Relaxed structures: P63/mmc MoTe2(0001) on Fm-3m CsF(100)

5 cells of MoTe2(0001) on 3 of CsF(100), with [1-100] along [001]; the film is strained by +0.7% and −3.1% in the plane and +1.1% along its normal. The learned potential PET-MAD placed the film on the substrate, for up to three pairs of terminations. DFT then relaxed up to 6 Å on each side of the interface, with the rest of the substrate held and the rest of the film rigid, and the same atoms of each slab alone.

The interface (21 Cs, 21 F, 20 Mo and 40 Te atoms), relaxed in r2SCAN+rVV10:
102
Lattice="4.2077 4.2077 0 -8.4155 4.2077 0 0 0 60.48" pbc="T T F"
Cs -0.002 0.002 6.901
Cs -4.21 4.209 6.901
Cs -0.002 4.209 6.901
F -2.109 2.104 7.012
F 2.099 2.104 7.012
F -2.109 6.312 7.012
F -0.001 0.008 9.845
F -4.209 4.216 9.845
F -0.001 4.216 9.845
Cs -2.097 2.112 9.915
Cs 2.111 2.112 9.915
Cs -2.097 6.32 9.915
Cs 0 0 12.904
F -2.104 2.104 12.904
F 2.104 2.104 12.904
Cs -4.208 4.208 12.904
Cs 0 4.208 12.904
F -2.104 6.312 12.904
F 0 0 15.879
Cs -2.104 2.104 15.879
Cs 2.104 2.104 15.879
F -4.208 4.208 15.879
F 0 4.208 15.879
Cs -2.104 6.312 15.879
Cs 0 0 18.854
F -2.104 2.104 18.854
F 2.104 2.104 18.854
Cs -4.208 4.208 18.854
Cs 0 4.208 18.854
F -2.104 6.312 18.854
Cs -2.124 2.098 21.846
Cs 2.093 2.108 21.845
Cs -2.132 6.3 21.845
F -4.236 4.196 21.856
F -0.021 4.203 21.858
F 4.195 4.212 21.864
Cs 0.006 0.039 24.823
F -2.119 2.124 24.773
F 2.107 2.137 24.774
Cs -4.236 4.213 24.81
Cs -0.014 4.221 24.812
F -2.126 6.322 24.771
Te -0.352 2.428 28.479
Te 3.011 3.268 28.485
Te -6.241 4.111 28.478
Te -2.867 4.958 28.484
Te 0.492 5.804 28.483
Mo 0.225 0.48 30.288
Mo -2.298 3.005 30.29
Mo 1.062 3.848 30.288
Mo -4.825 5.527 30.288
Mo -1.459 6.374 30.29
Te -0.349 2.43 32.099
Te 3.015 3.272 32.095
Te -6.241 4.115 32.1
Te -2.874 4.955 32.099
Te 0.492 5.797 32.099
Te 0.235 0.496 35.618
Te -2.29 3.02 35.618
Te 1.076 3.862 35.618
Te -4.814 5.545 35.618
Te -1.448 6.386 35.618
Mo -0.337 2.447 37.429
Mo 3.029 3.288 37.429
Mo -6.228 4.13 37.429
Mo -2.862 4.971 37.429
Mo 0.505 5.813 37.429
Te 0.234 0.495 39.242
Te -2.291 3.019 39.242
Te 1.075 3.861 39.242
Te -4.815 5.544 39.242
Te -1.449 6.386 39.242
Te -0.341 2.442 42.821
Te 3.025 3.284 42.821
Te -6.232 4.125 42.821
Te -2.865 4.967 42.821
Te 0.501 5.809 42.821
Mo 0.231 0.492 44.631
Mo -2.294 3.016 44.631
Mo 1.072 3.858 44.631
Mo -4.819 5.541 44.631
Mo -1.452 6.382 44.631
Te -0.339 2.442 46.442
Te 3.027 3.284 46.442
Te -6.23 4.125 46.442
Te -2.864 4.967 46.442
Te 0.503 5.808 46.442
Te 0.253 0.511 49.941
Te -2.272 3.036 49.941
Te 1.095 3.877 49.941
Te -4.796 5.56 49.941
Te -1.43 6.402 49.941
Mo -0.32 2.463 51.749
Mo 3.046 3.304 51.749
Mo -6.211 4.146 51.749
Mo -2.845 4.987 51.749
Mo 0.522 5.829 51.749
Te 0.253 0.51 53.554
Te -2.272 3.034 53.554
Te 1.095 3.876 53.554
Te -4.796 5.559 53.554
Te -1.43 6.401 53.554

The strained slab of P63/mmc MoTe2(0001) alone (20 Mo and 40 Te atoms), relaxed in r2SCAN+rVV10:
60
Lattice="4.2077 4.2077 0 -8.4155 4.2077 0 0 0 38.4" pbc="T T F"
Te -0.346 2.432 6.675
Te 3.02 3.273 6.675
Te -6.237 4.115 6.675
Te -2.871 4.957 6.676
Te 0.496 5.799 6.675
Mo 0.223 0.481 8.479
Mo -2.301 3.006 8.479
Mo 1.064 3.848 8.479
Mo -4.826 5.531 8.479
Mo -1.46 6.372 8.479
Te -0.348 2.432 10.288
Te 3.018 3.274 10.288
Te -6.239 4.115 10.288
Te -2.873 4.956 10.288
Te 0.494 5.798 10.288
Te 0.248 0.51 13.789
Te -2.277 3.035 13.789
Te 1.09 3.876 13.789
Te -4.801 5.559 13.789
Te -1.435 6.401 13.789
Mo -0.323 2.462 15.6
Mo 3.043 3.303 15.6
Mo -6.214 4.145 15.6
Mo -2.848 4.986 15.6
Mo 0.518 5.828 15.6
Te 0.247 0.509 17.412
Te -2.277 3.034 17.412
Te 1.089 3.876 17.412
Te -4.802 5.559 17.412
Te -1.436 6.4 17.412
Te -0.328 2.457 20.991
Te 3.039 3.299 20.991
Te -6.218 4.14 20.991
Te -2.852 4.982 20.991
Te 0.514 5.823 20.991
Mo 0.244 0.506 22.802
Mo -2.281 3.031 22.802
Mo 1.086 3.872 22.802
Mo -4.805 5.556 22.802
Mo -1.439 6.397 22.802
Te -0.326 2.457 24.612
Te 3.041 3.298 24.612
Te -6.216 4.14 24.612
Te -2.85 4.981 24.612
Te 0.516 5.823 24.612
Te 0.266 0.526 28.111
Te -2.258 3.05 28.111
Te 1.108 3.892 28.111
Te -4.783 5.575 28.111
Te -1.417 6.417 28.111
Mo -0.307 2.478 29.92
Mo 3.06 3.319 29.92
Mo -6.197 4.161 29.92
Mo -2.831 5.002 29.92
Mo 0.535 5.844 29.92
Te 0.266 0.525 31.725
Te -2.258 3.049 31.725
Te 1.108 3.891 31.725
Te -4.783 5.574 31.725
Te -1.417 6.415 31.725
